Relaxed surfaces of ZrGeTe4 (Cmc21)

Miller indices refer to the conventional cell with roughly a = 4.0 Å, b = 15.9 Å, c = 11.0 Å. A slab's termination, or an adsorbate's site, needn't be the most stable one. Unless it was free, the lattice is the bulk crystal's, which may come from another functional.

A (010) slab (4 Ge, 16 Te and 4 Zr atoms), relaxed in r2SCAN+rVV10:
24
Lattice="4.0072 0 0 0 11.0778 0 0 0 30.5938" pbc="T T F"
Te 0 0.231 7.535
Te 0 8.886 8.796
Te 2.004 2.908 9.136
Zr 2.004 10.938 9.686
Te 2.004 6.252 10.788
Ge 0 3.285 10.886
Ge 2.004 8.818 11.592
Te 0 0.719 11.711
Zr 0 5.405 12.816
Te 0 8.441 13.336
Te 2.004 3.347 13.661
Te 2.004 5.739 14.992
Te 2.004 0.2 15.601
Te 2.004 8.886 16.932
Te 0 2.902 17.258
Zr 0 10.944 17.778
Te 0 6.258 18.883
Ge 2.004 3.279 19.002
Ge 0 8.824 19.708
Te 2.004 0.713 19.806
Zr 2.004 5.399 20.908
Te 2.004 8.447 21.458
Te 0 3.347 21.798
Te 0 5.77 23.058

A (021) slab (4 Ge, 16 Te and 4 Zr atoms), relaxed in r2SCAN+rVV10 with the first 10 atoms held:
24
Lattice="4.0072 0 0 2.0036 13.7215 0 0 0 26.4423" pbc="T T F"
Zr 2.004 6.133 11.236
Te 4.007 3.971 11.769
Te 4.007 0.293 12.066
Te 4.007 8.017 12.374
Te 2.004 11.297 12.405
Ge 2.004 5.559 14.037
Te 2.004 3.006 14.904
Te 4.007 13.051 15.566
Te 4.007 6.27 15.675
Te 2.004 9.897 15.819
Ge 4.007 0.753 7.432
Te 2.004 11.916 8.393
Te 2.004 8.253 9.006
Te 2.004 1.497 9.112
Te 4.007 5.142 9.303
Ge 4.007 9.613 10.182
Zr 4.007 12.487 10.469
Ge 4.007 0.666 16.778
Zr 4.007 3.522 17.049
Zr 4.007 11.003 17.689
Te 2.004 8.91 18.399
Te 2.004 5.086 18.597
Te 2.004 2.376 18.966
Te 2.004 12.756 18.969

A (001) slab (2 Ge, 8 Te and 2 Zr atoms), relaxed in r2SCAN+rVV10 with the first 3 atoms held:
12
Lattice="4.0072 0 0 2.0036 8.0971 0 0 0 26.0206" pbc="T T F"
Ge 2.004 3.699 13.039
Te 4.007 6.467 12.982
Te 4.007 1.957 13.431
Ge 4.007 4.441 7.49
Te 2.004 6.241 7.884
Te 4.007 3.602 10.106
Te 4.007 7.802 10.596
Zr 2.004 5.629 10.872
Te 2.004 4.475 15.7
Te 2.004 0.219 16.17
Zr 4.007 2.419 16.348
Te 2.004 1.744 18.457

A (011) slab (6 Ge, 24 Te and 6 Zr atoms), relaxed in r2SCAN+rVV10 with the first 20 atoms held:
36
Lattice="4.0072 0 0 0 19.6206 0 0 0 30.8907" pbc="T T F"
Te 2.004 3.68 12.072
Zr 0 8.121 12.07
Ge 0 5.34 12.732
Te 2.004 10.106 13.022
Ge 0 15.727 13.126
Te 0 0.791 13.361
Te 2.004 7.657 14.247
Te 2.004 16.944 14.434
Te 0 13.608 14.794
Zr 2.004 2.398 14.866
Te 0 4.553 15.311
Te 0 0.537 16.088
Te 0 10.363 16.643
Zr 2.004 14.804 16.642
Ge 2.004 12.023 17.303
Te 0 16.789 17.594
Ge 2.004 2.789 17.698
Te 2.004 7.474 17.933
Te 0 14.34 18.819
Te 0 4.006 19.005
Te 0 16.713 7.476
Ge 2.004 18.399 8.203
Ge 2.004 9.006 8.549
Te 2.004 13.858 8.772
Te 0 10.269 9.878
Te 2.004 6.897 10.285
Zr 0 15.453 10.269
Te 2.004 17.559 10.807
Te 2.004 13.526 11.479
Zr 0 9.134 19.33
Te 2.004 0.617 19.388
Te 2.004 11.207 19.939
Te 2.004 7.371 20.696
Zr 0 1.927 21.107
Te 2.004 3.81 22.233
Te 2.004 1.25 23.222

A (023) slab (8 Ge, 32 Te and 8 Zr atoms), relaxed in r2SCAN+rVV10 with the first 33 atoms held:
48
Lattice="4.0072 0 0 2.0036 26.698 0 0 0 33.2614" pbc="T T F"
Te 4.007 16.001 11.842
Te 4.007 22.676 11.995
Te 4.007 3.128 12.625
Ge 2.004 25.17 13.196
Zr 2.004 17.496 13.458
Zr 2.004 4.969 13.832
Te 4.007 7.169 13.901
Te 4.007 19.614 14.056
Te 4.007 13.121 14.219
Te 4.007 26.593 14.276
Ge 2.004 14.869 14.586
Te 2.004 23.369 15.202
Te 4.007 3.345 15.355
Te 4.007 17.411 15.682
Te 2.004 10.495 15.985
Ge 2.004 5.839 16.556
Zr 4.007 24.863 16.817
Zr 4.007 12.336 17.192
Te 2.004 14.536 17.261
Te 4.007 0.284 17.416
Te 4.007 7.262 17.635
Te 2.004 20.488 17.579
Ge 4.007 22.236 17.946
Te 2.004 4.038 18.561
Te 2.004 10.712 18.715
Te 2.004 24.778 19.042
Te 4.007 17.862 19.345
Ge 4.007 13.206 19.915
Zr 4.007 5.533 20.177
Zr 2.004 19.703 20.552
Te 4.007 21.903 20.621
Te 2.004 7.651 20.775
Te 2.004 14.629 20.995
Te 2.004 25.066 7.469
Ge 2.004 0.156 7.878
Te 4.007 22.514 9.272
Ge 4.007 17.818 9.809
Zr 2.004 24.356 10.451
Te 4.007 26.524 10.587
Te 2.004 5.65 10.834
Te 2.004 19.256 10.945
Ge 4.007 7.458 11.175
Te 4.007 11.35 21.943
Te 4.007 18.173 22.122
Te 2.004 5.376 22.359
Zr 2.004 12.932 23.421
Te 4.007 14.973 24.223
Te 4.007 12.605 25.616

A (043) slab (8 Ge, 32 Te and 8 Zr atoms), relaxed in r2SCAN+rVV10 with the first 22 atoms held:
48
Lattice="4.0072 0 0 2.0036 32.8776 0 0 0 28.6292" pbc="T T F"
Te 4.007 2.165 12.072
Zr 2.004 27.153 12.826
Te 2.004 32.447 12.944
Ge 2.004 7.717 12.956
Te 4.007 15.364 12.965
Zr 2.004 19.762 13.581
Te 4.007 29.226 13.566
Te 2.004 12.324 13.841
Ge 2.004 16.916 13.85
Te 4.007 25.141 13.777
Te 2.004 5.387 14.313
Te 4.007 8.74 14.42
Te 4.007 21.595 14.8
Zr 4.007 13.705 15.554
Te 2.004 1.917 15.693
Te 4.007 18.999 15.673
Ge 2.004 27.147 15.685
Zr 4.007 6.315 16.31
Te 2.004 15.778 16.294
Te 2.004 11.693 16.505
Ge 4.007 3.468 16.578
Te 2.004 31.754 16.569
Ge 4.007 1.724 7.466
Te 2.004 9.523 7.518
Te 4.007 6.515 8.382
Ge 4.007 11.092 8.476
Te 2.004 32.264 8.889
Te 2.004 2.791 8.958
Zr 2.004 7.866 10.094
Ge 4.007 21.087 10.161
Te 2.004 28.787 10.224
Zr 2.004 0.362 10.808
Te 4.007 9.874 10.932
Te 4.007 5.783 11.012
Te 4.007 25.796 11.131
Ge 4.007 30.365 11.093
Te 4.007 18.786 11.646
Te 2.004 22.153 11.66
Te 2.004 24.822 17.126
Te 4.007 28.258 17.12
Te 2.004 8.132 17.55
Zr 2.004 0.324 18.184
Te 2.004 5.538 18.413
Zr 4.007 25.943 18.972
Te 4.007 2.289 19.073
Te 2.004 31.277 19.297
Te 2.004 27.676 20.325
Te 2.004 25.007 20.98

A (152) slab (10 Ge, 40 Te and 10 Zr atoms), relaxed in r2SCAN+rVV10 with the first 29 atoms held:
60
Lattice="12.8811 0 0 6.233 12.1696 0 0 0 29.229" pbc="T T F"
Te 11.927 5.11 12.086
Te 4.806 4.329 12.557
Zr 14.852 5.236 12.618
Ge 6.296 7.586 12.562
Te 8.95 7.903 12.812
Te 5.789 10.187 13.056
Ge 1.182 1.205 13.214
Te 11.41 1.601 13.289
Zr 8.624 10.829 13.699
Te 4.48 0.783 14.003
Te 12.763 6.861 14.018
Te 11.549 10.345 13.954
Te 8.81 4.067 14.379
Te 1.689 3.287 14.85
Zr 11.736 4.193 14.911
Ge 16.061 6.543 14.855
Te 5.833 6.86 15.105
Te 15.553 9.145 15.349
Ge 10.947 0.162 15.507
Te 8.293 0.559 15.582
Zr 5.507 9.786 15.992
Te 8.433 9.303 16.247
Te 9.646 5.818 16.311
Te 7.597 11.91 16.296
Te 5.694 3.024 16.672
Te 11.454 2.244 17.143
Ge 12.944 5.5 17.148
Zr 8.619 3.15 17.204
Te 15.598 5.818 17.397
Te 7.046 6.183 8.348
Te 4.86 3.624 8.771
Te 6.528 8.662 9.395
Te 15.188 6.111 9.718
Te 12.3 9.55 9.967
Te 7.254 1.389 10.085
Ge 9.183 8.745 10.248
Zr 5.075 6.145 10.33
Te 8.888 11.358 10.768
Ge 4.245 2.276 10.898
Te 1.564 2.674 11.02
Te 14.415 11.076 11.015
Zr 11.622 11.919 11.442
Te 15.857 7.864 11.739
Te 12.44 8.129 17.446
Te 11.419 11.571 17.662
Ge 14.137 11.311 17.805
Zr 15.268 8.719 18.383
Te 5.309 8.197 18.509
Te 17.384 10.797 18.692
Te 6.492 4.523 18.839
Zr 5.871 1.636 19.198
Ge 9.921 4.654 19.183
Te 8.578 1.18 19.51
Te 12.522 4.665 19.711
Zr 12.284 7.564 20.155
Ge 11.096 10.684 20.186
Te 9.458 6.882 20.374
Te 15.012 6.816 20.583
Te 13.667 9.956 20.79
Te 4.4 0.87 21.379

A (152) slab (16 Ge, 64 Te and 16 Zr atoms), relaxed in r2SCAN+rVV10 with the first 29 atoms held:
96
Lattice="12.8811 0 0 6.233 12.1696 0 0 0 36.1078" pbc="T T F"
Te 15.553 9.145 15.349
Ge 10.947 0.162 15.507
Te 8.293 0.559 15.582
Zr 5.507 9.786 15.992
Te 8.433 9.303 16.247
Te 9.646 5.818 16.311
Te 7.597 11.91 16.296
Te 5.694 3.024 16.672
Te 11.454 2.244 17.143
Ge 12.944 5.5 17.148
Zr 8.619 3.15 17.204
Te 15.598 5.818 17.397
Te 12.437 8.102 17.642
Ge 14.063 11.289 17.8
Te 11.41 11.685 17.875
Zr 15.272 8.743 18.285
Te 5.316 8.26 18.54
Te 6.53 4.775 18.604
Te 17.361 10.867 18.589
Te 2.577 1.982 18.965
Te 8.338 1.201 19.436
Ge 9.828 4.458 19.441
Zr 5.503 2.107 19.497
Te 12.481 4.775 19.69
Te 9.32 7.059 19.935
Ge 10.947 10.246 20.093
Te 8.293 10.643 20.168
Zr 12.155 7.701 20.578
Te 15.081 7.217 20.833
Te 6.978 6.235 8.338
Te 4.795 3.619 8.814
Te 6.483 8.705 9.446
Te 15.272 6.052 9.729
Te 12.914 10.309 9.794
Ge 9.148 8.694 10.185
Zr 5.105 6.134 10.399
Te 9.135 11.351 10.795
Ge 4.331 2.302 10.995
Te 1.66 2.657 11.037
Te 7.659 1.888 11.485
Te 14.748 11.427 11.535
Te 15.857 7.904 11.731
Zr 11.807 12.05 11.7
Te 11.994 5.094 12.061
Zr 14.885 5.249 12.621
Ge 6.315 7.558 12.575
Te 4.887 4.329 12.671
Te 8.949 7.896 12.769
Te 5.823 10.168 13.043
Ge 1.2 1.206 13.217
Te 11.419 1.588 13.281
Zr 8.647 10.81 13.697
Te 12.738 6.864 13.999
Te 11.584 10.338 14.03
Te 4.421 0.763 14.267
Te 8.81 4.035 14.364
Ge 16.084 6.552 14.848
Te 1.7 3.31 14.862
Zr 11.736 4.192 14.901
Te 5.835 6.87 15.153
Te 3.419 3.723 20.897
Te 14.25 9.832 20.884
Te 12.321 0.958 21.267
Ge 6.723 3.408 21.726
Te 5.219 0.16 21.752
Zr 2.406 1.051 21.765
Te 9.369 3.746 21.989
Te 6.221 6 22.317
Ge 7.848 9.182 22.367
Te 5.206 9.605 22.438
Zr 9.044 6.653 22.903
Te 11.967 6.178 23.149
Te 13.237 2.717 23.213
Te 11.148 8.786 23.198
Te 15.382 12.103 23.517
Zr 12.156 0.025 24.03
Ge 3.747 2.285 24.002
Te 8.309 11.266 23.998
Te 6.352 2.699 24.304
Te 3.147 4.927 24.331
Te 14.978 8.424 24.518
Ge 4.808 8.181 24.677
Zr 5.945 5.584 25.311
Te 8.876 5.085 25.444
Te 8.053 7.681 25.592
Te 10.054 1.416 25.654
Ge 13.498 1.505 26.012
Zr 15.629 10.694 26.018
Te 5.449 10.235 26.367
Te 3.219 1.468 26.552
Zr 2.976 4.36 27.03
Ge 14.594 7.574 27.05
Te 13.041 3.7 27.284
Te 5.705 3.654 27.489
Te 4.281 6.802 27.67
Te 14.178 9.964 28.213

A (031) slab (10 Ge, 40 Te and 10 Zr atoms), relaxed in r2SCAN+rVV10 with the first 30 atoms held:
60
Lattice="4.0072 0 0 0 36.9691 0 0 0 29.1134" pbc="T T F"
Ge 0 8.126 11.724
Te 0 32.853 11.761
Te 0 35.588 11.908
Zr 2.004 4.513 12.124
Te 0 2.292 12.266
Te 2.004 17.366 12.448
Ge 0 26.916 12.353
Zr 0 10.87 12.525
Te 0 20.515 12.756
Te 0 24.25 12.754
Te 0 6.167 13.577
Te 2.004 27.327 14.091
Te 2.004 9.39 14.188
Ge 2.004 21.631 14.151
Te 2.004 12.124 14.334
Zr 0 18.019 14.55
Te 2.004 15.797 14.692
Ge 2.004 3.453 14.779
Te 0 30.872 14.874
Zr 2.004 24.376 14.952
Te 2.004 0.787 15.18
Te 2.004 34.021 15.182
Te 2.004 19.672 16.003
Te 0 3.864 16.517
Te 0 22.895 16.614
Ge 0 35.137 16.577
Te 0 25.629 16.761
Zr 2.004 31.524 16.976
Te 0 29.302 17.118
Ge 0 16.958 17.205
Ge 0 36.849 7.429
Te 2.004 27.356 7.616
Te 0 30.456 7.894
Te 0 34.166 7.924
Te 2.004 0.323 9.211
Ge 2.004 31.584 9.288
Zr 0 27.966 9.71
Te 2.004 25.729 9.809
Ge 2.004 13.376 9.868
Te 0 3.882 10.046
Zr 2.004 34.361 10.068
Te 2.004 7.005 10.32
Te 2.004 10.693 10.374
Te 2.004 29.616 11.151
Te 0 13.805 11.655
Te 2.004 7.429 17.081
Zr 0 0.913 17.385
Te 0 10.642 17.474
Te 0 14.292 17.606
Te 0 33.093 18.456
Ge 2.004 11.665 18.958
Te 2.004 17.371 18.954
Zr 0 8.182 19.131
Te 2.004 36.415 19.063
Te 2.004 2.181 19.182
Te 2.004 6.008 19.466
Zr 2.004 14.402 19.794
Te 2.004 9.632 20.757
Te 0 12.929 21.476
Te 0 15.658 21.574

A (041) slab (6 Ge, 24 Te and 6 Zr atoms), relaxed in r2SCAN+rVV10 with the first 15 atoms held:
36
Lattice="4.0072 0 0 2.0036 23.5889 0 0 0 27.745" pbc="T T F"
Te 4.007 8.953 11.933
Ge 4.007 15.362 12.19
Te 4.007 21.328 12.213
Te 4.007 12.669 12.315
Te 2.004 0.444 12.64
Te 2.004 4.061 13.373
Ge 2.004 9.92 13.435
Zr 4.007 6.285 13.461
Te 2.004 15.592 13.961
Zr 2.004 12.567 14.514
Te 2.004 7.781 15.076
Te 4.007 19.037 15.105
Te 2.004 22.137 15.736
Ge 4.007 4.957 15.993
Te 4.007 10.923 16.015
Te 2.004 16.287 7.524
Te 4.006 19.345 8.121
Ge 2.004 2.166 8.315
Te 4.007 23.034 8.532
Te 2.004 14.445 9.539
Ge 2.002 20.321 9.624
Zr 4.008 16.679 9.67
Te 4.007 2.42 10.135
Zr 2.003 23.004 10.684
Te 2.003 5.87 11.329
Te 2.005 18.172 11.274
Te 4.011 2.252 16.14
Te 4.007 13.627 16.442
Zr 2.003 19.578 17.21
Te 4.007 17.375 17.31
Ge 4.007 23.075 17.275
Te 2.004 5.191 17.774
Zr 2.006 2.156 18.33
Te 4.007 20.911 18.931
Te 4.01 0.545 19.884
Te 4.01 3.254 20.212

A (112) slab (8 Ge, 32 Te and 8 Zr atoms), relaxed in r2SCAN+rVV10 with the first 18 atoms held:
48
Lattice="8.3413 0 0 1.9251 13.5367 0 0 0 28.665" pbc="T T F"
Te 5.315 3.197 12.081
Zr 4.013 0.511 12.323
Te 9.442 9.516 12.722
Te 3.486 12.515 13.027
Ge 2.147 2.508 13.161
Zr 1.441 6.596 13.296
Te 5.479 9.26 13.867
Te 7.569 12.356 14.15
Te 7.189 5.505 14.268
Te 8.316 1.952 14.636
Te 2.93 4.502 14.798
Ge 3.307 8.062 14.89
Te 4.353 0.962 15.264
Zr 4.976 11.812 15.506
Te 8.48 7.28 15.905
Te 2.523 10.279 16.21
Ge 1.185 0.273 16.345
Zr 8.819 4.36 16.479
Te 5.139 0.807 7.078
Te 7.171 2.7 7.342
Te 5.501 4.931 7.636
Te 1.626 9.866 7.615
Te 2.381 6.534 8.218
Ge 4.804 12.565 8.595
Zr 4.923 2.677 9.236
Te 2.229 11.769 9.458
Te 2.447 1.337 9.885
Ge 3.165 4.779 9.967
Zr 2.364 8.774 10.099
Te 6.327 11.511 10.585
Te 6.599 1.008 10.97
Te 8.201 7.745 11.02
Te 0.953 4.225 11.463
Te 3.931 6.764 11.644
Ge 4.247 10.263 11.691
Te 4.626 6.912 16.97
Te 6.611 10.016 17.183
Te 6.134 3.345 17.498
Te 9.133 13.153 17.652
Te 2.17 2.306 17.913
Ge 2.277 6.075 17.86
Zr 4.074 9.487 18.325
Te 4.618 12.218 18.841
Zr 8.044 1.878 19.085
Te 7.685 4.834 19.217
Te 2.131 7.836 19.737
Ge 2.053 12.114 19.821
Te 8.212 0.672 21.509

A (061) slab (8 Ge, 32 Te and 8 Zr atoms), relaxed in r2SCAN+rVV10 with the first 24 atoms held:
48
Lattice="4.0072 0 0 2.0036 34.2057 0 0 0 28.8394" pbc="T T F"
Te 4.007 21.526 11.886
Te 2.004 12.854 11.981
Ge 4.007 24.217 12.061
Zr 4.007 15.055 12.315
Te 2.004 4.102 12.745
Ge 2.004 18.67 12.694
Te 4.007 30.143 12.747
Te 4.007 32.784 13.472
Te 4.007 7.113 13.716
Te 2.004 24.248 13.847
Te 2.004 16.361 14.087
Zr 2.004 21.181 14.06
Te 4.007 10.763 14.509
Te 2.004 2.091 14.603
Ge 4.007 13.454 14.684
Zr 4.007 4.292 14.937
Ge 2.004 7.907 15.316
Te 4.007 19.38 15.369
Te 4.007 27.545 15.367
Te 4.007 22.021 16.095
Te 2.004 30.556 16.338
Te 2.004 13.485 16.47
Te 2.004 5.598 16.709
Zr 2.004 10.418 16.683
Te 2.004 25.657 7.529
Te 4.007 28.629 8.46
Te 2.004 23.601 9.325
Te 4.007 32.245 9.279
Ge 2.004 0.767 9.362
Zr 4.007 25.806 9.705
Te 2.004 14.883 10.146
Ge 2.004 29.428 10.064
Te 4.007 17.885 11.076
Te 4.007 0.818 11.198
Zr 2.004 31.976 11.414
Te 2.004 27.112 11.465
Te 2.004 34.199 17.161
Ge 4.007 2.698 17.323
Te 4.007 25.651 17.375
Zr 2.004 27.849 17.52
Te 4.007 8.64 18.038
Ge 4.007 31.317 17.973
Te 4.007 11.296 18.678
Te 2.004 2.728 19.118
Zr 4.007 33.852 19.325
Te 4.007 28.983 19.379
Te 2.004 32.076 20.686
Te 4.007 0.524 21.321

A (133) slab (10 Ge, 40 Te and 10 Zr atoms), relaxed in r2SCAN+rVV10 with the first 29 atoms held:
60
Lattice="10.0842 0 0 -2.9187 14.6932 0 0 0 29.0473" pbc="T T F"
Ge 1.776 11.717 11.851
Te 1.348 4.767 11.992
Te 5.422 4.081 12.096
Ge 8.839 4.097 12.165
Zr 4.907 1.14 12.336
Te 1.966 0.683 12.352
Te -0.817 11.638 12.538
Te 3.872 7.208 13.295
Te 8.191 6.353 13.492
Zr 0.931 7.255 13.75
Te 2.424 13.341 13.903
Te 2.804 9.534 14.27
Ge -0.613 9.604 14.276
Te 9.043 2.654 14.418
Te 3.033 1.967 14.522
Ge 6.45 1.983 14.59
Te 6.743 13.263 14.777
Zr -0.401 13.72 14.762
Te 6.878 9.525 14.964
Te 1.483 5.094 15.721
Te 5.802 4.239 15.918
Zr 8.627 5.142 16.176
Te 0.035 11.227 16.329
Te 0.416 7.42 16.696
Ge 7.083 7.49 16.702
Te 6.655 0.54 16.844
Te -2.274 14.547 16.948
Ge 1.143 14.563 17.016
Zr 7.295 11.606 17.188
Te 6.768 3.74 7.068
Te 7.663 1.249 7.807
Te 8.931 5.205 8.565
Te 3.34 7.242 9.253
Ge 4.393 13.615 9.754
Te 4.399 2.761 9.936
Zr 7.306 3.19 9.896
Ge 0.965 6.335 9.887
Te 1.704 13.71 10.102
Te 5.875 9.515 10.253
Te 0.4 8.603 11.165
Zr 3.276 9.252 11.348
Te 7.804 0.83 11.578
Te 5.129 11.674 11.744
Te 4.412 7.373 17.136
Te 4.284 11.175 17.203
Te 9.17 2.883 17.979
Te 3.365 2.317 18.109
Zr 6.348 3.039 18.569
Te 7.949 9.135 18.758
Zr 5.216 9.2 19.102
Te 7.568 5.525 19.174
Te 1.386 12.974 19.211
Ge 4.829 5.84 19.299
Ge -1.283 12.872 19.27
Te 5.422 12.155 19.519
Zr 3.796 0.838 20.346
Te 6.693 0.849 20.681
Te -1.684 14.635 21.147
Te 4.324 7.662 21.198
Te 5.295 3.07 21.477
